Relaxed structures from a DFT study of Mn on Mo's site at the stacking fault on (110) in MoSi2 (I4/mmm)

They can include metastable forms and reference structures, such as a clean host or a free molecule. Learned potentials proposed many of the starting structures, and made any amorphous part.

A guest at one site (MnMo43Si88, net moment 1.2 μB), relaxed in r2SCAN:
132
Lattice="9.035 0 0 4.4965 7.8366 0 -2.2587 0 24.8242" pbc="T T T"
Si 1.131 0.655 1.175
Si 5.594 0.666 1.175
Mn 3.383 1.959 1.176
Mo 7.9 1.959 1.176
Si 5.635 3.263 1.175
Si 10.207 3.252 1.175
Si 3.361 4.52 1.175
Si 7.883 4.566 1.175
Mo 5.631 5.878 1.176
Mo 10.148 5.878 1.175
Si 7.901 7.234 1.175
Si 12.414 7.189 1.175
Mo 0.011 0.006 3.429
Si 2.29 1.326 3.394
Si 6.782 1.31 3.436
Si 4.475 2.592 3.394
Si 9.019 2.608 3.436
Mo 2.244 3.925 3.445
Mo 6.755 3.912 3.429
Si 4.512 5.23 3.436
Si 9.031 5.23 3.432
Si 6.75 6.525 3.436
Si 11.267 6.525 3.432
Mo 9.018 7.829 3.445
Si 1.116 0.646 5.688
Si 5.631 0.645 5.698
Mo 3.383 1.959 5.696
Mo 7.9 1.959 5.703
Si 5.65 3.271 5.688
Si 10.17 3.273 5.698
Si 3.362 4.563 5.698
Si 7.875 4.56 5.695
Mo 5.631 5.877 5.703
Mo 10.149 5.877 5.699
Si 7.9 7.191 5.698
Si 12.423 7.194 5.695
Mo 0.001 0 7.97
Si 2.273 1.312 7.957
Si 6.789 1.311 7.96
Si 4.494 2.605 7.957
Si 9.013 2.606 7.96
Mo 2.248 3.918 7.972
Mo 6.765 3.917 7.97
Si 4.52 5.229 7.96
Si 9.037 5.229 7.959
Si 6.743 6.525 7.96
Si 11.261 6.525 7.959
Mo 9.014 7.836 7.972
Si 1.145 0.647 10.212
Si 5.662 0.647 10.213
Mo 3.383 1.959 10.215
Mo 7.901 1.959 10.215
Si 1.105 3.271 10.212
Si 5.622 3.27 10.212
Si 3.393 4.565 10.213
Si 7.91 4.565 10.212
Mo 5.632 5.877 10.215
Mo 10.149 5.877 10.215
Si 3.353 7.189 10.211
Si 7.87 7.189 10.212
Si 3.403 0.647 12.431
Si 7.92 0.647 12.43
Mo 1.124 1.959 12.429
Mo 5.641 1.959 12.429
Si 3.363 3.271 12.43
Si 7.88 3.271 12.43
Si 5.651 4.566 12.43
Si 10.168 4.566 12.431
Mo 3.372 5.877 12.429
Mo 7.889 5.877 12.429
Si 5.611 7.19 12.43
Si 10.128 7.189 12.43
Mo 2.259 0 14.672
Mo 6.776 0 14.673
Si 0.013 1.312 14.683
Si 4.53 1.312 14.683
Si 2.236 2.607 14.683
Si 6.753 2.607 14.683
Mo 4.507 3.919 14.673
Mo 9.024 3.919 14.672
Si 2.261 5.23 14.683
Si 6.778 5.23 14.683
Si 4.484 6.525 14.683
Si 9.001 6.525 14.684
Si -1.147 0.645 16.949
Si 3.371 0.644 16.948
Mo 1.124 1.959 16.942
Mo 5.642 1.959 16.942
Si 3.395 3.274 16.949
Si 7.912 3.275 16.948
Si 1.102 4.563 16.948
Si 5.619 4.562 16.949
Mo 3.372 5.878 16.942
Mo 7.89 5.878 16.943
Si 5.643 7.193 16.948
Si 10.161 7.193 16.949
Mo 2.259 0 19.21
Mo 6.777 0.001 19.212
Si 0.012 1.315 19.216
Si 4.528 1.315 19.214
Si 2.236 2.604 19.216
Si 6.755 2.604 19.214
Mo 4.506 3.918 19.212
Mo 9.024 3.919 19.21
Si 2.259 5.233 19.214
Si 6.776 5.233 19.215
Si 4.486 6.523 19.214
Si 9.004 6.523 19.215
Si -1.141 0.648 21.486
Si 3.374 0.647 21.476
Mo 1.124 1.959 21.483
Mo 5.641 1.959 21.476
Si 3.389 3.271 21.486
Si 7.909 3.272 21.476
Si 1.105 4.565 21.476
Si 5.618 4.562 21.48
Mo 3.372 5.878 21.476
Mo 7.89 5.878 21.479
Si 5.639 7.191 21.476
Si 10.162 7.193 21.479
Mo 6.787 0.006 23.747
Si 4.522 1.31 23.739
Si 6.761 2.608 23.739
Mo 4.496 3.912 23.747
Mo 9.02 3.926 23.731
Si 2.252 5.23 23.739
Si 6.771 5.229 23.742
Si 4.492 6.525 23.739
Si 9.009 6.526 23.742
Mo 6.759 7.829 23.731
Si 0.031 1.326 23.781
Si 2.217 2.592 23.781

A guest at one site (MnMo43Si88), relaxed in r2SCAN:
132
Lattice="9.035 0 0 4.4965 7.8366 0 -2.2587 0 24.8242" pbc="T T T"
Si 1.115 0.645 1.179
Si 5.632 0.645 1.179
Mo 3.383 1.959 1.184
Mo 7.901 1.959 1.184
Si 5.651 3.273 1.179
Si 10.169 3.273 1.179
Si 3.362 4.563 1.179
Si 7.88 4.563 1.18
Mo 5.631 5.877 1.184
Mo 10.149 5.877 1.184
Si 7.9 7.191 1.179
Si 12.418 7.191 1.18
Si 2.271 1.315 3.448
Si 6.787 1.314 3.445
Si 4.495 2.603 3.448
Si 9.014 2.603 3.445
Si 4.518 5.232 3.444
Si 9.035 5.232 3.445
Si 6.745 6.522 3.444
Si 11.263 6.523 3.444
Mo 0.002 0 3.456
Mo 2.248 3.919 3.455
Mo 6.764 3.917 3.456
Mo 9.015 7.835 3.455
Si 1.116 0.646 5.718
Si 5.629 0.646 5.709
Mo 3.383 1.959 5.732
Mo 7.9 1.959 5.725
Si 5.65 3.272 5.718
Si 10.172 3.272 5.709
Si 3.362 4.561 5.706
Si 7.875 4.56 5.709
Mo 5.631 5.877 5.723
Mo 10.149 5.877 5.73
Si 7.9 7.193 5.706
Si 12.422 7.195 5.709
Mo 0.012 0.009 8.001
Mo 4.515 0.008 8.003
Si 2.288 1.324 8.013
Si 6.788 1.31 7.974
Si 4.478 2.594 8.013
Si 9.014 2.608 7.974
Mo 2.252 3.91 8.003
Mo 6.754 3.909 8.001
Si 4.517 5.232 7.969
Si 9.033 5.228 7.973
Si 6.746 6.523 7.968
Si 11.265 6.527 7.973
Si 1.173 0.656 10.221
Si 5.649 0.652 10.213
Mn 3.383 1.959 10.209
Mo 7.901 1.959 10.232
Si 1.117 3.266 10.213
Si 5.593 3.262 10.221
Si 3.395 4.535 10.204
Si 7.908 4.567 10.216
Mo 5.632 5.878 10.216
Mo 10.149 5.877 10.219
Si 3.355 7.188 10.216
Si 7.868 7.219 10.203
Si 7.929 0.637 12.424
Si 3.393 0.68 12.388
Mo 1.147 1.953 12.4
Mo 5.618 1.965 12.399
Si 3.372 3.238 12.388
Si 7.871 3.282 12.424
Si 5.647 4.568 12.428
Si 10.174 4.561 12.424
Mo 3.373 5.86 12.411
Mo 7.889 5.895 12.411
Si 5.614 7.187 12.428
Si 10.122 7.194 12.424
Mo 6.777 0.003 14.646
Mo 9.023 3.916 14.646
Mo 2.256 0.002 14.654
Si 0.012 1.312 14.675
Si 4.525 1.311 14.671
Si 2.24 2.608 14.67
Si 6.753 2.606 14.674
Mo 4.509 3.916 14.654
Si 2.262 5.226 14.671
Si 6.777 5.234 14.673
Si 4.484 6.521 14.673
Si 8.999 6.529 14.671
Si -1.147 0.644 16.94
Si 3.37 0.644 16.939
Mo 1.123 1.961 16.925
Mo 5.642 1.957 16.925
Si 3.395 3.275 16.939
Si 7.912 3.275 16.94
Si 1.101 4.562 16.939
Si 5.618 4.562 16.937
Mo 3.371 5.879 16.925
Mo 7.891 5.876 16.925
Si 5.644 7.193 16.937
Si 10.16 7.193 16.939
Mo 2.259 0 19.196
Mo 6.776 0 19.198
Si 0.011 1.315 19.205
Si 4.528 1.315 19.205
Si 2.237 2.604 19.205
Si 6.755 2.604 19.205
Mo 4.507 3.919 19.197
Mo 9.024 3.919 19.197
Si 2.259 5.233 19.205
Si 6.777 5.233 19.205
Si 4.486 6.523 19.205
Si 9.003 6.522 19.205
Si -1.145 0.645 21.471
Si 3.373 0.645 21.471
Mo 1.124 1.959 21.468
Mo 5.641 1.959 21.468
Si 3.393 3.273 21.471
Si 7.91 3.273 21.471
Si 1.103 4.564 21.471
Si 5.621 4.564 21.471
Mo 3.372 5.878 21.468
Mo 7.889 5.878 21.468
Si 5.641 7.192 21.471
Si 10.158 7.192 21.471
Mo 2.259 0 23.738
Mo 6.776 0 23.738
Si 0.01 1.314 23.737
Si 4.528 1.314 23.737
Si 2.238 2.604 23.737
Si 6.755 2.604 23.737
Mo 4.507 3.918 23.738
Mo 9.024 3.918 23.738
Si 2.258 5.232 23.737
Si 6.776 5.232 23.738
Si 4.486 6.523 23.737
Si 9.004 6.523 23.738

A guest at one site (MnMo43Si88, net moment 1.3 μB), relaxed in r2SCAN:
132
Lattice="9.035 0 0 4.4965 7.8366 0 -2.2587 0 24.8242" pbc="T T T"
Si 1.113 0.644 1.182
Si 5.632 0.645 1.18
Mo 3.382 1.958 1.18
Mo 7.9 1.959 1.178
Si 5.651 3.272 1.181
Si 10.169 3.272 1.18
Si 3.363 4.564 1.18
Si 7.881 4.564 1.181
Mo 5.631 5.877 1.178
Mo 10.15 5.878 1.18
Si 7.899 7.191 1.18
Si 12.418 7.192 1.182
Mo 0 0 3.449
Mo 4.518 0 3.444
Si 6.786 1.313 3.442
Si 4.494 2.602 3.447
Si 9.016 2.604 3.442
Mo 2.249 3.918 3.443
Mo 6.766 3.918 3.446
Si 4.516 5.231 3.442
Si 9.038 5.234 3.446
Si 6.746 6.523 3.442
Si 2.266 1.311 3.452
Si 11.266 6.524 3.452
Si 1.093 0.634 5.742
Si 5.634 0.648 5.704
Mo 3.374 1.953 5.715
Mo 7.895 1.969 5.7
Si 5.649 3.271 5.709
Si 10.166 3.272 5.705
Si 3.366 4.564 5.705
Si 7.883 4.565 5.708
Mo 5.637 5.867 5.7
Mo 10.158 5.883 5.715
Si 7.898 7.187 5.705
Si 12.439 7.202 5.742
Mn 4.497 7.836 7.939
Mo 4.517 -0.001 7.979
Si 2.252 1.301 7.963
Si 6.831 1.287 7.965
Si 4.498 2.609 7.966
Si 9.015 2.56 7.963
Mo 2.248 3.917 7.972
Mo 6.766 3.918 7.982
Si 9.034 5.227 7.966
Si 4.517 5.276 7.963
Si 6.701 6.548 7.965
Si 11.28 6.535 7.963
Si 1.107 0.644 10.176
Si 5.673 0.647 10.212
Mo 3.371 1.952 10.21
Mo 7.908 1.966 10.226
Si 1.1 3.267 10.208
Si 5.612 3.271 10.212
Si 3.397 4.57 10.209
Si 7.92 4.565 10.212
Mo 5.624 5.871 10.226
Mo 10.162 5.885 10.21
Si 3.39 7.193 10.176
Si 7.859 7.189 10.211
Si 3.4 0.647 12.424
Si 7.921 0.641 12.423
Mo 1.123 1.961 12.427
Mo 5.637 1.959 12.427
Si 3.361 3.27 12.424
Si 7.876 3.272 12.43
Si 5.655 4.565 12.43
Si 10.17 4.567 12.425
Mo 3.373 5.876 12.427
Mo 7.894 5.878 12.427
Si 5.611 7.196 12.423
Si 10.13 7.19 12.424
Mo 2.259 0.001 14.67
Mo 6.776 0.001 14.67
Si 0.012 1.312 14.676
Si 4.529 1.312 14.677
Si 2.234 2.607 14.676
Si 6.752 2.607 14.678
Mo 4.507 3.919 14.67
Mo 9.024 3.919 14.67
Si 2.262 5.23 14.676
Si 6.779 5.231 14.678
Si 4.485 6.525 14.677
Si 9.002 6.526 14.677
Si -1.147 0.645 16.942
Si 3.371 0.645 16.942
Mo 1.124 1.959 16.939
Mo 5.641 1.959 16.939
Si 3.394 3.275 16.942
Si 7.912 3.275 16.942
Si 1.102 4.563 16.942
Si 5.619 4.563 16.942
Mo 3.372 5.878 16.939
Mo 7.89 5.878 16.939
Si 5.643 7.193 16.942
Si 10.16 7.193 16.942
Mo 2.258 0 19.206
Mo 6.776 0 19.206
Si 0.01 1.314 19.207
Si 4.528 1.315 19.208
Si 2.237 2.604 19.207
Si 6.755 2.604 19.208
Mo 4.507 3.919 19.206
Mo 9.024 3.919 19.206
Si 2.259 5.233 19.207
Si 6.776 5.233 19.207
Si 4.486 6.523 19.208
Si 9.003 6.523 19.208
Si -1.144 0.646 21.473
Si 3.373 0.646 21.473
Mo 1.124 1.959 21.472
Mo 5.641 1.959 21.472
Si 3.393 3.273 21.474
Si 7.91 3.273 21.473
Si 1.104 4.564 21.473
Si 5.621 4.564 21.474
Mo 3.372 5.878 21.472
Mo 7.89 5.878 21.472
Si 5.641 7.191 21.473
Si 10.158 7.191 21.473
Mo 2.259 0 23.738
Mo 6.776 0 23.737
Si 0.01 1.314 23.739
Si 4.527 1.314 23.739
Si 2.238 2.604 23.74
Si 6.756 2.605 23.739
Mo 4.507 3.918 23.738
Mo 9.024 3.918 23.737
Si 2.258 5.232 23.739
Si 6.776 5.232 23.74
Si 4.487 6.523 23.739
Si 9.004 6.523 23.739

A guest at one site (MnMo43Si88, net moment 1.2 μB), relaxed in r2SCAN:
132
Lattice="9.035 0 0 4.4965 7.8366 0 -2.2587 0 24.8242" pbc="T T T"
Si 1.118 0.647 1.19
Si 5.633 0.646 1.179
Mo 3.383 1.959 1.187
Mo 7.901 1.959 1.18
Si 5.648 3.27 1.19
Si 10.168 3.271 1.179
Si 3.365 4.564 1.179
Si 7.877 4.561 1.183
Mo 5.631 5.877 1.18
Mo 10.149 5.877 1.183
Si 7.898 7.19 1.179
Si 12.421 7.193 1.183
Si 6.782 1.31 3.442
Si 9.019 2.607 3.442
Mo 2.244 3.926 3.436
Si 4.512 5.23 3.442
Si 9.031 5.229 3.445
Si 6.751 6.524 3.443
Si 11.267 6.524 3.445
Mo 9.019 7.828 3.436
Mo 0.011 0.006 3.452
Si 2.291 1.326 3.484
Si 4.476 2.591 3.484
Mo 6.756 3.911 3.452
Si 1.129 0.653 5.703
Si 5.59 0.665 5.702
Mn 3.383 1.958 5.703
Mo 7.901 1.958 5.707
Si 5.638 3.264 5.703
Si 10.211 3.252 5.702
Si 3.359 4.517 5.703
Si 7.882 4.564 5.702
Mo 5.631 5.877 5.707
Mo 10.149 5.877 5.708
Si 7.904 7.237 5.703
Si 12.416 7.19 5.702
Si 2.295 1.324 7.919
Si 4.471 2.593 7.919
Mo 0.011 0.006 7.965
Si 6.784 1.308 7.962
Si 9.018 2.61 7.962
Mo 2.245 3.927 7.984
Mo 6.755 3.912 7.965
Si 4.514 5.227 7.962
Si 9.031 5.227 7.959
Si 6.749 6.527 7.962
Si 11.267 6.527 7.959
Mo 9.018 7.827 7.984
Si 5.665 0.647 10.212
Si 1.15 0.651 10.201
Mo 3.383 1.959 10.21
Mo 7.901 1.959 10.213
Si 1.102 3.271 10.212
Si 5.616 3.267 10.2
Si 3.395 4.567 10.211
Si 7.906 4.564 10.209
Mo 5.632 5.878 10.213
Mo 10.149 5.878 10.209
Si 3.357 7.191 10.209
Si 7.868 7.188 10.21
Si 3.403 0.648 12.424
Si 7.92 0.647 12.426
Mo 1.123 1.959 12.425
Mo 5.641 1.959 12.425
Si 3.362 3.271 12.423
Si 7.879 3.271 12.426
Si 5.651 4.564 12.424
Si 10.168 4.567 12.427
Mo 3.371 5.878 12.426
Mo 7.889 5.877 12.426
Si 5.61 7.192 12.423
Si 10.129 7.188 12.426
Mo 2.258 0.001 14.668
Mo 6.776 0.001 14.669
Si 0.012 1.312 14.678
Si 4.53 1.312 14.678
Si 2.235 2.607 14.678
Si 6.753 2.607 14.679
Mo 4.507 3.919 14.668
Mo 9.024 3.919 14.669
Si 2.26 5.231 14.679
Si 6.777 5.231 14.678
Si 4.484 6.526 14.678
Si 9.001 6.526 14.679
Si -1.147 0.645 16.944
Si 3.37 0.645 16.944
Mo 1.124 1.96 16.939
Mo 5.641 1.96 16.939
Si 3.395 3.275 16.944
Si 7.912 3.275 16.944
Si 1.101 4.563 16.944
Si 5.619 4.563 16.943
Mo 3.372 5.878 16.939
Mo 7.889 5.878 16.939
Si 5.643 7.193 16.943
Si 10.16 7.193 16.944
Mo 2.258 0.001 19.207
Mo 6.776 0.001 19.207
Si 0.01 1.315 19.21
Si 4.528 1.315 19.209
Si 2.237 2.605 19.21
Si 6.755 2.605 19.209
Mo 4.507 3.919 19.207
Mo 9.024 3.919 19.207
Si 2.259 5.233 19.209
Si 6.776 5.233 19.21
Si 4.485 6.523 19.209
Si 9.003 6.523 19.21
Si -1.144 0.646 21.476
Si 3.373 0.646 21.475
Mo 1.124 1.959 21.473
Mo 5.641 1.959 21.473
Si 3.392 3.273 21.476
Si 7.91 3.273 21.476
Si 1.104 4.564 21.475
Si 5.621 4.564 21.476
Mo 3.372 5.878 21.473
Mo 7.89 5.878 21.474
Si 5.641 7.192 21.476
Si 10.159 7.192 21.476
Mo 2.259 0 23.739
Mo 6.777 0.001 23.741
Si 0.011 1.314 23.744
Si 4.527 1.314 23.741
Si 2.237 2.604 23.744
Si 6.756 2.604 23.741
Mo 4.506 3.918 23.741
Mo 9.024 3.919 23.739
Si 2.258 5.232 23.741
Si 6.775 5.232 23.742
Si 4.487 6.523 23.741
Si 9.005 6.523 23.742

A guest at one site (MnMo43Si88, net moment 1.2 μB), relaxed in r2SCAN:
132
Lattice="9.035 0 0 4.4965 7.8366 0 -2.2587 0 24.8242" pbc="T T T"
Si 5.611 0.633 1.13
Si 7.921 7.203 1.13
Si 1.12 0.648 1.172
Mo 3.379 1.966 1.18
Mo 7.89 1.953 1.165
Si 5.646 3.27 1.172
Si 10.164 3.27 1.169
Si 3.367 4.566 1.169
Si 7.886 4.566 1.172
Mo 5.642 5.883 1.165
Mo 10.153 5.87 1.18
Si 12.412 7.187 1.172
Mo 0 0 3.436
Mo 4.518 -0.001 3.429
Si 2.268 1.313 3.435
Si 6.783 1.311 3.424
Si 4.498 2.604 3.435
Si 9.011 2.602 3.431
Mo 2.249 3.918 3.433
Mo 6.766 3.918 3.436
Si 4.521 5.234 3.431
Si 9.034 5.231 3.435
Si 6.749 6.524 3.424
Si 11.264 6.523 3.435
Si 1.113 0.643 5.697
Si 5.629 0.643 5.694
Mo 3.383 1.959 5.704
Mo 7.9 1.958 5.701
Si 5.654 3.273 5.697
Si 10.171 3.273 5.696
Si 3.361 4.562 5.696
Si 7.878 4.562 5.697
Mo 5.632 5.877 5.701
Mo 10.149 5.877 5.704
Si 7.903 7.193 5.694
Si 12.42 7.192 5.697
Mo 0 -0.001 7.973
Mo 4.518 -0.001 7.973
Si 2.272 1.311 7.962
Si 6.789 1.311 7.961
Si 4.495 2.606 7.962
Si 9.012 2.606 7.961
Mo 2.249 3.918 7.973
Mo 6.766 3.918 7.973
Si 4.52 5.229 7.961
Si 9.038 5.229 7.962
Si 6.743 6.524 7.962
Si 11.261 6.524 7.962
Si 1.145 0.647 10.215
Si 5.662 0.647 10.215
Mo 3.383 1.959 10.217
Mo 7.901 1.959 10.216
Si 1.105 3.271 10.214
Si 5.622 3.271 10.215
Si 3.393 4.566 10.214
Si 7.91 4.565 10.215
Mo 5.632 5.877 10.216
Mo 10.149 5.877 10.217
Si 3.353 7.189 10.214
Si 7.87 7.189 10.214
Si 3.402 0.647 12.433
Si 7.92 0.648 12.433
Mo 1.123 1.959 12.431
Mo 5.641 1.959 12.431
Si 3.362 3.271 12.432
Si 7.88 3.271 12.433
Si 5.651 4.566 12.433
Si 10.168 4.566 12.433
Mo 3.372 5.877 12.431
Mo 7.889 5.877 12.431
Si 5.611 7.189 12.432
Si 10.128 7.189 12.432
Mo 2.258 0.001 14.674
Mo 6.776 0.001 14.674
Si 0.012 1.312 14.685
Si 4.529 1.312 14.685
Si 2.235 2.607 14.685
Si 6.752 2.607 14.686
Mo 4.507 3.919 14.674
Mo 9.024 3.919 14.675
Si 2.261 5.231 14.686
Si 6.778 5.231 14.685
Si 4.483 6.526 14.686
Si 9.001 6.526 14.685
Mo 1.124 1.96 16.943
Mo 5.64 1.959 16.946
Mo 3.373 5.879 16.946
Mo 7.89 5.878 16.943
Si -1.147 0.645 16.95
Si 3.369 0.644 16.953
Si 3.394 3.275 16.951
Si 7.912 3.275 16.951
Si 1.101 4.563 16.951
Si 5.619 4.563 16.95
Si 5.644 7.194 16.953
Si 10.16 7.193 16.95
Mo 2.258 0.001 19.218
Mo 6.776 0 19.211
Si 0.009 1.314 19.212
Si 4.524 1.313 19.223
Si 2.239 2.605 19.212
Si 6.751 2.603 19.216
Mo 4.507 3.919 19.211
Mo 9.024 3.919 19.214
Si 2.262 5.235 19.216
Si 6.775 5.232 19.212
Si 4.489 6.525 19.223
Si 9.004 6.524 19.212
Si -1.139 0.649 21.475
Si 3.352 0.634 21.517
Mo 1.12 1.967 21.467
Mo 5.63 1.953 21.483
Si 3.387 3.271 21.475
Si 7.905 3.271 21.478
Si 1.108 4.567 21.478
Si 5.627 4.567 21.475
Mo 3.383 5.884 21.482
Mo 7.894 5.87 21.467
Si 5.662 7.204 21.517
Si 10.153 7.188 21.475
Mn 2.259 0 23.736
Mo 6.776 0 23.736
Si 0.048 1.293 23.736
Si 4.511 1.304 23.736
Si 2.237 2.561 23.736
Si 6.759 2.606 23.736
Mo 4.507 3.918 23.736
Mo 9.024 3.918 23.736
Si 2.255 5.23 23.736
Si 6.777 5.275 23.736
Si 4.503 6.532 23.736
Si 8.966 6.543 23.736
